Relaxed structures: P21/c Pd7Se2(001) on Fm-3m SrS(100)

5 cells of Pd7Se2(001) on 8 of SrS(100), with [2-10] along [001]; the film is strained by +0.5% and −3.2% in the plane and +2.2% along its normal. The learned potential PET-MAD placed the film on the substrate, for up to three pairs of terminations. DFT then relaxed up to 6 Å on each side of the interface, with the rest of the substrate held and the rest of the film rigid, and the same atoms of each slab alone.

The interface (105 Pd, 48 S, 30 Se and 48 Sr atoms), relaxed in r2SCAN+rVV10:
231
Lattice="8.5205 8.5205 0 -8.5205 8.5205 0 0 0 44.8" pbc="T T F"
S 0.004 0.003 6.926
S -4.257 4.264 6.926
S 0.004 4.264 6.926
S 4.264 4.264 6.926
S -4.257 8.524 6.926
S 0.004 8.524 6.926
S 4.264 8.524 6.926
S 0.004 12.784 6.926
Sr -2.126 2.133 6.972
Sr 2.134 2.133 6.972
Sr -6.387 6.393 6.972
Sr -2.126 6.393 6.972
Sr 2.134 6.393 6.972
Sr 6.394 6.393 6.972
Sr -2.126 10.653 6.972
Sr 2.134 10.653 6.972
Sr 0.005 0.004 9.914
S -2.127 2.134 9.929
S 2.133 2.134 9.929
Sr -4.255 4.264 9.914
Sr 0.005 4.264 9.914
Sr 4.265 4.264 9.914
S -6.387 6.395 9.929
S -2.127 6.395 9.929
S 2.133 6.395 9.929
S 6.393 6.395 9.929
Sr -4.255 8.524 9.914
Sr 0.005 8.524 9.914
Sr 4.265 8.524 9.914
S -2.127 10.655 9.929
S 2.133 10.655 9.929
Sr 0.005 12.785 9.914
S 0 0 12.936
Sr -2.13 2.13 12.936
Sr 2.13 2.13 12.936
S -4.26 4.26 12.936
S 0 4.26 12.936
S 4.26 4.26 12.936
Sr -6.39 6.39 12.936
Sr -2.13 6.39 12.936
Sr 2.13 6.39 12.936
Sr 6.39 6.39 12.936
S -4.26 8.521 12.936
S 0 8.521 12.936
S 4.26 8.521 12.936
Sr -2.13 10.651 12.936
Sr 2.13 10.651 12.936
S 0 12.781 12.936
Sr 0 0 15.948
S -2.13 2.13 15.948
S 2.13 2.13 15.948
Sr -4.26 4.26 15.948
Sr 0 4.26 15.948
Sr 4.26 4.26 15.948
S -6.39 6.39 15.948
S -2.13 6.39 15.948
S 2.13 6.39 15.948
S 6.39 6.39 15.948
Sr -4.26 8.521 15.948
Sr 0 8.521 15.948
Sr 4.26 8.521 15.948
S -2.13 10.651 15.948
S 2.13 10.651 15.948
Sr 0 12.781 15.948
Sr -2.124 2.153 18.947
S 0.041 4.257 18.887
Sr -2.129 6.384 18.906
S 4.297 8.542 18.946
Sr -6.363 10.627 18.908
Sr 2.118 10.647 18.925
Sr -2.131 14.893 18.916
S -0.008 0.006 18.968
Sr 2.167 6.422 18.958
S -4.281 8.478 18.972
S 0.004 8.501 18.99
Sr -2.14 10.61 18.967
S -4.258 12.765 18.997
S -0.036 12.755 18.956
S 4.256 12.783 18.985
Sr 2.094 14.876 18.988
Sr 0.083 4.258 21.782
S -2.077 6.346 21.772
S 6.349 6.386 21.802
S -6.345 10.595 21.825
S 2.125 10.679 21.8
Sr 4.346 8.634 21.942
S -2.173 10.528 21.942
Sr 0.007 0.017 21.992
S -2.077 2.212 21.991
S 2.24 6.437 21.95
Sr -4.28 8.428 22.013
Sr -0.057 12.641 22.001
S 1.98 14.847 22.017
Sr 0.05 8.498 22.148
Sr -4.271 12.766 22.099
Sr 4.2 12.763 22.079
Pd -1.901 5.423 23.938
Pd 1.959 2.314 24.144
Pd 2.721 7.415 24.098
Pd 0.79 14.648 24.126
Pd -1.968 14.727 24.136
Pd -1.506 2.539 24.328
Pd -2.312 10.209 24.322
Se -4.203 6.379 24.629
Se 0.779 4.432 24.76
Se 2.408 9.807 24.802
Se 7.3 8.604 24.924
Pd 2.22 12.283 25.015
Se -2.79 12.525 24.952
Pd 0.266 6.867 25.125
Pd -4.685 8.812 25.099
Pd -7.434 8.726 25.632
Pd -0.476 12.412 25.613
Pd 4.507 10.616 25.661
Pd -2.35 7.46 25.759
Pd 0.176 9.668 25.798
Pd 2.702 5.393 25.86
Pd 5.18 7.951 25.862
Pd -4.646 11.392 26.068
Pd -6.1 6.399 26.182
Pd -1.152 4.619 26.271
Pd -3.98 4.771 26.545
Pd -0.747 15.104 26.512
Pd 0.977 2.905 26.706
Pd 2.503 8.24 26.677
Pd -2.437 9.939 26.925
Pd 7.428 9.536 27.33
Se -5.915 9.73 27.435
Se 0.938 13.328 27.432
Se -2.542 2.988 27.495
Se 4.276 6.403 27.5
Se -0.765 8.171 27.512
Pd -2.664 12.983 27.451
Pd 2.374 11.303 27.586
Pd -4.346 7.872 27.737
Pd 0.706 6.189 27.756
Pd -7.402 7.703 28.24
Pd 4.526 9.441 28.202
Pd -0.449 11.252 28.228
Pd 2.87 4.296 28.297
Pd -2.202 6.082 28.27
Pd 6.24 7.325 28.769
Pd -0.608 3.838 28.878
Pd 1.098 9.046 28.856
Pd -4.048 10.706 28.891
Pd 2.848 14.071 28.856
Pd 1.147 1.779 29.412
Pd 2.875 6.954 29.417
Pd 4.574 12.012 29.439
Pd -0.555 13.777 29.38
Pd -2.248 8.627 29.505
Se 1.305 4.951 30.015
Se -3.808 6.655 30.015
Se 8.121 8.359 30.015
Se 3.009 10.063 30.015
Se -2.103 11.767 30.015
Pd 4.935 5.22 30.304
Pd -0.177 6.924 30.304
Pd -5.29 8.628 30.304
Pd 6.639 10.332 30.304
Pd 1.527 12.036 30.304
Pd 2.95 3.311 30.845
Pd -2.162 5.015 30.845
Pd 4.654 8.423 30.845
Pd -0.458 10.127 30.845
Pd 1.246 15.24 30.845
Pd 0.163 3.492 31.67
Pd -4.949 5.196 31.67
Pd 1.867 8.604 31.67
Pd -3.245 10.308 31.67
Pd -1.541 15.421 31.67
Pd 0.593 0.768 32.21
Pd 2.297 5.88 32.21
Pd -2.815 7.584 32.21
Pd 4.001 10.992 32.21
Pd -1.111 12.696 32.21
Se -2.149 3.155 32.492
Se 4.667 6.563 32.492
Se -0.445 8.267 32.492
Se -5.558 9.972 32.492
Se 1.259 13.38 32.492
Pd -0.316 5.735 33.097
Pd -5.428 7.439 33.097
Pd 6.501 9.143 33.097
Pd 1.388 10.848 33.097
Pd -3.724 12.552 33.097
Pd 2.146 3.508 33.687
Pd -2.966 5.212 33.687
Pd 3.85 8.62 33.687
Pd -1.262 10.324 33.687
Pd 0.442 15.436 33.687
Pd -0.47 2.696 34.217
Pd 1.234 7.809 34.217
Pd -3.878 9.513 34.217
Pd 2.938 12.921 34.217
Pd -2.174 14.625 34.217
Pd 3.481 5.982 34.709
Pd -1.631 7.686 34.709
Pd -6.744 9.39 34.709
Pd 5.185 11.094 34.709
Pd 0.073 12.798 34.709
Se 1.036 5.215 35.162
Se -4.076 6.919 35.162
Se 7.853 8.623 35.162
Se 2.74 10.327 35.162
Se -2.372 12.031 35.162
Pd -1.294 4.763 35.985
Pd -6.407 6.467 35.985
Pd 5.522 8.171 35.985
Pd 0.41 9.875 35.985
Pd -4.702 11.579 35.985
Pd 1.07 3.147 36.496
Pd -4.042 4.851 36.496
Pd 2.774 8.259 36.496
Pd -2.338 9.963 36.496
Pd -0.634 15.075 36.496
Pd -1.383 1.889 36.711
Pd 0.321 7.002 36.711
Pd -4.792 8.706 36.711
Pd 2.025 12.114 36.711
Pd -3.087 13.818 36.711
Pd 2.643 5.43 37.201
Pd -2.469 7.134 37.201
Pd -7.582 8.838 37.201
Pd 4.347 10.542 37.201
Pd -0.765 12.246 37.201
Se -2.484 3.657 37.914
Se 4.333 7.065 37.914
Se -0.78 8.769 37.914
Se -5.892 10.473 37.914
Se 0.924 13.882 37.914

The strained slab of P21/c Pd7Se2(001) alone (105 Pd and 30 Se atoms), relaxed in r2SCAN+rVV10:
135
Lattice="8.5205 8.5205 0 -8.5205 8.5205 0 0 0 26.88" pbc="T T F"
Se 0.744 4.813 6.585
Se -4.368 6.516 6.585
Se 7.561 8.221 6.585
Se 2.449 9.926 6.585
Se -2.664 11.628 6.585
Pd 1.779 2.665 6.911
Pd -3.332 4.368 6.912
Pd 3.483 7.777 6.911
Pd -1.628 9.48 6.912
Pd 0.075 14.593 6.911
Pd -1.172 2.016 7.548
Pd 0.532 7.129 7.548
Pd -4.579 8.832 7.548
Pd 2.237 12.241 7.548
Pd -2.876 13.944 7.548
Pd 2.672 5.315 7.976
Pd -2.44 7.018 7.976
Pd -7.552 8.723 7.976
Pd 4.377 10.427 7.976
Pd -0.735 12.131 7.975
Pd -0.91 4.71 8.339
Pd -6.023 6.414 8.34
Pd 5.906 8.118 8.339
Pd 0.795 9.822 8.339
Pd -4.319 11.527 8.339
Pd 1.062 3.004 9.409
Pd -4.05 4.709 9.409
Pd 2.766 8.117 9.409
Pd -2.346 9.821 9.409
Pd -0.642 14.933 9.409
Se -2.39 2.929 9.521
Se 4.426 6.336 9.521
Se -0.686 8.041 9.521
Se -5.798 9.745 9.521
Se 1.018 13.153 9.521
Pd -0.91 0.923 10.101
Pd 0.794 6.035 10.101
Pd -4.318 7.739 10.101
Pd 2.498 11.147 10.101
Pd -2.614 12.851 10.101
Pd 3.069 4.438 10.611
Pd -2.044 6.142 10.611
Pd -7.156 7.846 10.611
Pd 4.773 9.55 10.611
Pd -0.339 11.254 10.611
Pd -0.724 3.81 11.214
Pd 6.092 7.218 11.214
Pd 0.98 8.923 11.214
Pd -4.133 10.627 11.214
Pd 2.684 14.035 11.214
Pd 1.1 1.767 11.923
Pd 2.804 6.879 11.923
Pd -2.308 8.583 11.923
Pd 4.508 11.992 11.923
Pd -0.604 13.696 11.923
Se 1.263 4.926 12.374
Se -3.849 6.63 12.374
Se 8.079 8.334 12.374
Se 2.967 10.038 12.374
Se -2.145 11.742 12.374
Pd 4.893 5.195 12.663
Pd -0.22 6.899 12.663
Pd -5.332 8.603 12.663
Pd 6.597 10.307 12.663
Pd 1.485 12.011 12.663
Pd 2.908 3.286 13.203
Pd -2.204 4.99 13.203
Pd 4.612 8.398 13.203
Pd -0.5 10.102 13.203
Pd 1.204 15.215 13.203
Pd 0.121 3.467 14.03
Pd -4.991 5.171 14.03
Pd 1.825 8.579 14.03
Pd -3.287 10.283 14.03
Pd -1.583 15.396 14.03
Pd 0.551 0.743 14.569
Pd 2.255 5.855 14.569
Pd -2.857 7.559 14.569
Pd 3.959 10.967 14.569
Pd -1.153 12.671 14.569
Se -2.191 3.13 14.851
Se 4.625 6.538 14.851
Se -0.487 8.242 14.851
Se -5.599 9.947 14.851
Se 1.217 13.355 14.851
Pd -0.358 5.71 15.456
Pd -5.47 7.414 15.456
Pd 6.459 9.118 15.456
Pd 1.346 10.823 15.456
Pd -3.766 12.527 15.456
Pd 2.104 3.483 16.046
Pd -3.008 5.187 16.046
Pd 3.808 8.595 16.046
Pd -1.304 10.299 16.046
Pd 0.4 15.411 16.046
Pd -0.512 2.671 16.576
Pd 1.192 7.784 16.576
Pd -3.92 9.488 16.576
Pd 2.896 12.896 16.576
Pd -2.216 14.6 16.576
Pd 3.439 5.957 17.068
Pd -1.673 7.661 17.068
Pd -6.786 9.365 17.068
Pd 5.143 11.069 17.068
Pd 0.031 12.773 17.068
Se 0.994 5.19 17.521
Se -4.118 6.894 17.521
Se 7.811 8.598 17.521
Se 2.698 10.302 17.521
Se -2.414 12.006 17.521
Pd -1.336 4.738 18.344
Pd 5.48 8.146 18.344
Pd 0.368 9.85 18.344
Pd -4.744 11.554 18.344
Pd 2.072 14.963 18.344
Pd 1.028 3.122 18.855
Pd -4.084 4.826 18.855
Pd 2.732 8.234 18.855
Pd -2.38 9.938 18.855
Pd -0.676 15.05 18.855
Pd -1.425 1.864 19.07
Pd 0.279 6.977 19.07
Pd -4.834 8.681 19.07
Pd 1.983 12.089 19.07
Pd -3.13 13.793 19.07
Pd 2.601 5.405 19.56
Pd -2.511 7.109 19.56
Pd -7.624 8.813 19.56
Pd 4.305 10.517 19.56
Pd -0.807 12.222 19.56
Se -2.526 3.632 20.273
Se 4.291 7.04 20.273
Se -0.822 8.744 20.273
Se -5.934 10.448 20.273
Se 0.882 13.857 20.273

The interface (105 Pd, 48 S, 30 Se and 48 Sr atoms), relaxed in r2SCAN+rVV10:
231
Lattice="8.5205 8.5205 0 -8.5205 8.5205 0 0 0 44.8" pbc="T T F"
S 0.004 0.003 7.026
S -4.257 4.264 7.026
S 0.004 4.264 7.026
S 4.264 4.264 7.026
S -4.257 8.524 7.026
S 0.004 8.524 7.026
S 4.264 8.524 7.026
S 0.004 12.784 7.026
Sr -2.126 2.133 7.072
Sr 2.134 2.133 7.072
Sr -6.387 6.393 7.072
Sr -2.126 6.393 7.072
Sr 2.134 6.393 7.072
Sr 6.394 6.393 7.072
Sr -2.126 10.653 7.072
Sr 2.134 10.653 7.072
Sr 0.005 0.004 10.014
S -2.127 2.134 10.029
S 2.133 2.134 10.029
Sr -4.255 4.264 10.014
Sr 0.005 4.264 10.014
Sr 4.265 4.264 10.014
S -6.387 6.395 10.029
S -2.127 6.395 10.029
S 2.133 6.395 10.029
S 6.393 6.395 10.029
Sr -4.255 8.524 10.014
Sr 0.005 8.524 10.014
Sr 4.265 8.524 10.014
S -2.127 10.655 10.029
S 2.133 10.655 10.029
Sr 0.005 12.785 10.014
S 0 0 13.036
Sr -2.13 2.13 13.036
Sr 2.13 2.13 13.036
S -4.26 4.26 13.036
S 0 4.26 13.036
S 4.26 4.26 13.036
Sr -6.39 6.39 13.036
Sr -2.13 6.39 13.036
Sr 2.13 6.39 13.036
Sr 6.39 6.39 13.036
S -4.26 8.521 13.036
S 0 8.521 13.036
S 4.26 8.521 13.036
Sr -2.13 10.651 13.036
Sr 2.13 10.651 13.036
S 0 12.781 13.036
Sr 0 0 16.048
S -2.13 2.13 16.048
S 2.13 2.13 16.048
Sr -4.26 4.26 16.048
Sr 0 4.26 16.048
Sr 4.26 4.26 16.048
S -6.39 6.39 16.048
S -2.13 6.39 16.048
S 2.13 6.39 16.048
S 6.39 6.39 16.048
Sr -4.26 8.521 16.048
Sr 0 8.521 16.048
Sr 4.26 8.521 16.048
S -2.13 10.651 16.048
S 2.13 10.651 16.048
Sr 0 12.781 16.048
S -0.038 4.242 18.976
Sr -2.154 6.398 18.983
Sr 2.115 6.378 19.003
S -4.245 8.531 19.041
Sr 6.376 10.617 19.049
Sr -6.369 10.662 18.989
S 4.277 4.298 19.055
Sr -6.381 6.395 19.098
S -8.512 8.517 19.066
S -0.014 8.53 19.081
S 4.244 8.511 19.081
Sr -2.122 10.695 19.064
Sr 2.101 10.654 19.067
S 0.02 12.807 19.145
S 4.246 12.755 19.068
Sr -2.106 14.911 19.084
S -2.163 6.333 21.837
S -6.348 10.658 21.837
Sr -0.09 4.182 21.895
S 2.016 6.284 21.897
S 2.079 10.666 22.05
S -2.139 10.808 22.012
Sr 4.203 4.284 22.129
S 6.41 6.459 22.106
Sr -0.019 8.479 22.12
Sr 4.266 8.499 22.093
Sr -8.386 8.601 22.09
Sr -4.264 8.615 22.064
S 6.366 10.584 22.086
Sr 4.223 12.742 22.079
S -6.31 6.438 22.16
Sr -0.014 12.828 22.387
Pd 1.728 5.276 24.118
Pd -2.769 6.351 24.124
Pd 7.066 7.145 24.296
Pd 2.355 10.007 24.306
Pd -2.62 11.177 24.422
Se -2.117 8.733 24.541
Pd 6.671 10.018 24.471
Pd -5.847 6.789 24.589
Se 0.836 2.91 24.662
Se 2.474 7.601 24.756
Pd -1.28 4.128 25.203
Se -3.836 4.425 25.18
Pd -5.284 11.71 25.23
Pd 4.735 8.076 25.33
Pd -0.169 9.865 25.331
Se 0.393 14.411 25.308
Pd -3.011 13.832 25.426
Pd -4.341 9.117 25.518
Pd 2.202 12.511 25.488
Pd 0.282 7.164 25.678
Pd 0.673 0.714 25.78
Pd 4.34 10.759 26.127
Pd -0.77 12.455 26.147
Pd 2.922 5.889 26.493
Pd -2.328 7.424 26.561
Se 6.324 9.369 26.802
Pd 0.956 3.873 26.926
Se -5.945 7.949 26.91
Pd -4.559 5.837 27.03
Pd 2.414 8.908 26.969
Pd -0.946 15.808 26.984
Pd -2.58 10.58 27.126
Se 1.065 11.003 27.147
Se -4.024 12.52 27.17
Se -0.724 5.624 27.308
Pd -2.447 3.752 27.681
Pd -5.794 10.399 27.659
Pd 1.175 13.95 27.739
Pd -0.393 8.863 27.849
Pd 4.851 7.169 27.865
Pd -0.463 1.753 28.256
Pd 2.986 11.875 28.348
Pd -2.121 13.525 28.34
Pd 1.222 6.695 28.434
Pd -3.985 8.404 28.424
Pd -7.335 8.031 28.94
Pd 4.716 9.736 28.86
Pd 2.909 4.513 29.024
Pd -0.473 11.415 29.036
Pd -2.248 6.28 29.113
Se 3.162 7.815 29.508
Se 1.384 2.631 29.601
Se -3.75 4.353 29.642
Se -2.028 9.467 29.553
Se -0.287 14.606 29.589
Pd -0.069 4.599 29.828
Pd -5.181 6.303 29.828
Pd 6.747 8.007 29.828
Pd 1.635 9.711 29.828
Pd -3.477 11.416 29.828
Pd -2.054 2.691 30.368
Pd 4.762 6.099 30.368
Pd -0.35 7.803 30.368
Pd -5.462 9.507 30.368
Pd 1.354 12.915 30.368
Pd 0.272 1.167 31.194
Pd 1.976 6.28 31.194
Pd -3.136 7.984 31.194
Pd 3.68 11.392 31.194
Pd -1.432 13.096 31.194
Pd 2.405 3.555 31.734
Pd -2.707 5.26 31.734
Pd 4.109 8.668 31.734
Pd -1.003 10.372 31.734
Pd 0.701 15.484 31.734
Se -0.337 5.943 32.016
Se -5.449 7.647 32.016
Se 6.48 9.351 32.016
Se 1.367 11.055 32.016
Se -3.745 12.759 32.016
Pd -0.324 3.515 32.508
Pd 6.493 6.923 32.508
Pd 1.38 8.627 32.508
Pd -3.732 10.331 32.508
Pd 3.084 13.739 32.508
Pd 3.849 6.34 33.176
Pd -1.264 8.044 33.176
Pd -6.376 9.748 33.176
Pd 5.553 11.452 33.176
Pd 0.44 13.156 33.176
Pd 1.387 5.325 33.776
Pd -3.725 7.029 33.776
Pd 8.203 8.733 33.776
Pd 3.091 10.437 33.776
Pd -2.021 12.141 33.776
Pd -1.412 5.398 34.29
Pd -6.525 7.102 34.29
Pd 5.404 8.806 34.29
Pd 0.292 10.511 34.29
Pd -4.821 12.215 34.29
Se 1.282 2.954 34.8
Se -3.83 4.658 34.8
Se 2.986 8.066 34.8
Se -2.126 9.77 34.8
Se -0.422 14.882 34.8
Pd -1.089 2.531 35.043
Pd 5.727 5.939 35.043
Pd 0.615 7.643 35.043
Pd -4.497 9.347 35.043
Pd 2.319 12.755 35.043
Pd 3.083 5.8 36.056
Pd -2.029 7.504 36.056
Pd -7.141 9.208 36.056
Pd 4.787 10.912 36.056
Pd -0.325 12.616 36.056
Pd 0.496 4.778 36.395
Pd -4.617 6.482 36.395
Pd 7.312 8.186 36.395
Pd 2.2 9.89 36.395
Pd -2.913 11.594 36.395
Pd 2.791 2.926 36.806
Pd -2.321 4.63 36.806
Pd 4.495 8.038 36.806
Pd -0.617 9.742 36.806
Pd 1.087 14.855 36.806
Pd -0.44 2.37 37.562
Pd 1.264 7.482 37.562
Pd -3.848 9.186 37.562
Pd 2.968 12.594 37.562
Pd -2.144 14.298 37.562
Se 4.294 4.604 37.802
Se -0.818 6.308 37.802
Se -5.93 8.012 37.802
Se 5.998 9.717 37.802
Se 0.886 11.421 37.802

The strained slab of P21/c Pd7Se2(001) alone (105 Pd and 30 Se atoms), relaxed in r2SCAN+rVV10:
135
Lattice="8.5205 8.5205 0 -8.5205 8.5205 0 0 0 26.88" pbc="T T F"
Se 0.816 2.326 6.637
Se 2.521 7.438 6.638
Se -2.592 9.142 6.638
Se 4.225 12.552 6.636
Se -0.889 14.257 6.637
Pd 0.451 4.721 7.258
Pd -4.662 6.426 7.259
Pd 7.266 8.131 7.258
Pd 2.154 9.833 7.258
Pd -2.957 11.537 7.259
Pd 2.726 3.147 7.835
Pd -2.386 4.852 7.835
Pd 4.43 8.26 7.836
Pd -0.682 9.963 7.836
Pd 1.022 15.077 7.835
Pd -1.15 2.425 8.041
Pd 5.665 5.834 8.04
Pd 0.555 7.538 8.042
Pd -4.559 9.241 8.042
Pd 2.258 12.65 8.04
Pd 2.741 5.908 8.601
Pd -2.371 7.612 8.602
Pd -7.484 9.317 8.601
Pd 4.444 11.022 8.6
Pd -0.668 12.726 8.6
Se -0.684 5.845 9.289
Se -5.798 7.55 9.291
Se 6.131 9.256 9.291
Se 1.02 10.96 9.289
Se -4.093 12.661 9.289
Pd 0.745 3.82 9.793
Pd -4.368 5.524 9.793
Pd 2.448 8.933 9.793
Pd -2.664 10.636 9.793
Pd -0.961 15.749 9.793
Pd -2.193 3.682 10.321
Pd 4.623 7.09 10.321
Pd -0.488 8.794 10.321
Pd -5.601 10.499 10.321
Pd 1.215 13.907 10.32
Pd -0.535 1.499 10.843
Pd 1.169 6.611 10.842
Pd -3.944 8.315 10.843
Pd 2.873 11.723 10.843
Pd -2.24 13.427 10.842
Pd 3.04 4.609 11.317
Pd -2.072 6.313 11.317
Pd -7.186 8.017 11.32
Pd 4.743 9.721 11.32
Pd -0.369 11.425 11.318
Se 1.338 2.655 12.04
Se -3.775 4.359 12.039
Se 3.041 7.767 12.039
Se -2.071 9.471 12.039
Se -0.367 14.583 12.039
Pd -0.107 4.585 12.317
Pd -5.219 6.29 12.317
Pd 6.71 7.994 12.317
Pd 1.597 9.698 12.317
Pd -3.515 11.402 12.317
Pd -2.092 2.677 12.857
Pd 4.725 6.085 12.857
Pd -0.387 7.789 12.857
Pd -5.5 9.493 12.857
Pd 1.317 12.902 12.857
Pd 0.234 1.153 13.683
Pd 1.938 6.266 13.683
Pd -3.174 7.97 13.683
Pd 3.642 11.378 13.683
Pd -1.47 13.082 13.683
Pd 2.368 3.542 14.223
Pd -2.745 5.246 14.223
Pd 4.072 8.654 14.223
Pd -1.04 10.358 14.223
Pd 0.664 15.47 14.223
Se -0.374 5.929 14.505
Se -5.487 7.633 14.505
Se 6.442 9.337 14.505
Se 1.33 11.041 14.505
Se -3.783 12.746 14.505
Pd -0.362 3.501 14.997
Pd 6.455 6.909 14.997
Pd 1.343 8.613 14.997
Pd -3.77 10.317 14.997
Pd 3.047 13.726 14.997
Pd 3.811 6.326 15.665
Pd -1.302 8.03 15.665
Pd -6.414 9.734 15.665
Pd 5.515 11.438 15.665
Pd 0.403 13.143 15.665
Pd 1.349 5.311 16.265
Pd -3.763 7.015 16.265
Pd 8.166 8.719 16.265
Pd 3.053 10.423 16.265
Pd -2.059 12.127 16.265
Pd 3.662 3.68 16.779
Pd -1.45 5.384 16.779
Pd -6.562 7.089 16.779
Pd 5.366 8.793 16.779
Pd 0.254 10.497 16.779
Se 1.245 2.94 17.289
Se -3.868 4.644 17.289
Se 2.949 8.052 17.289
Se -2.164 9.756 17.289
Se -0.46 14.869 17.289
Pd -1.127 2.517 17.532
Pd 5.69 5.925 17.532
Pd 0.577 7.629 17.532
Pd -4.535 9.333 17.532
Pd 2.282 12.742 17.532
Pd 3.046 5.786 18.545
Pd -2.067 7.49 18.545
Pd -7.179 9.194 18.545
Pd 4.75 10.898 18.545
Pd -0.363 12.602 18.545
Pd 0.458 4.764 18.884
Pd -4.654 6.468 18.884
Pd 7.274 8.172 18.884
Pd 2.162 9.877 18.884
Pd -2.95 11.581 18.884
Pd 2.753 2.912 19.295
Pd -2.359 4.616 19.295
Pd 4.457 8.025 19.295
Pd -0.655 9.729 19.295
Pd 1.049 14.841 19.295
Pd -0.478 2.356 20.051
Pd 1.226 7.468 20.051
Pd -3.886 9.172 20.051
Pd 2.93 12.581 20.051
Pd -2.182 14.285 20.051
Se 4.257 4.59 20.291
Se -0.856 6.295 20.291
Se -5.968 7.999 20.291
Se 5.961 9.703 20.291
Se 0.848 11.407 20.291
